Relaxed crystal structures

NaBiO3 (R3c), relaxed in r2SCANh:
{"group": "R3c", "cell": {"a": 5.641, "c": 14.081}, "sites": [["Bi", "6a", 0, 0, 0], ["Na", "6a", 0, 0, 0.2273], ["O", "18b", 0.0136, 0.4042, 0.2593]]}

NaBiO3 (Pn-3), relaxed in r2SCAN:
{"group": "Pn-3", "origin": 1, "cell": {"a": 9.712}, "sites": [["Na", "4b", 0.25, 0.25, 0.25], ["Na", "8e", 0.8401, 0.8401, 0.8401], ["Bi", "12g", 0.3343, 0.5, 0], ["O", "12f", 0.3582, 0, 0], ["O", "24h", -0.0003, 0.319, 0.2829]]}
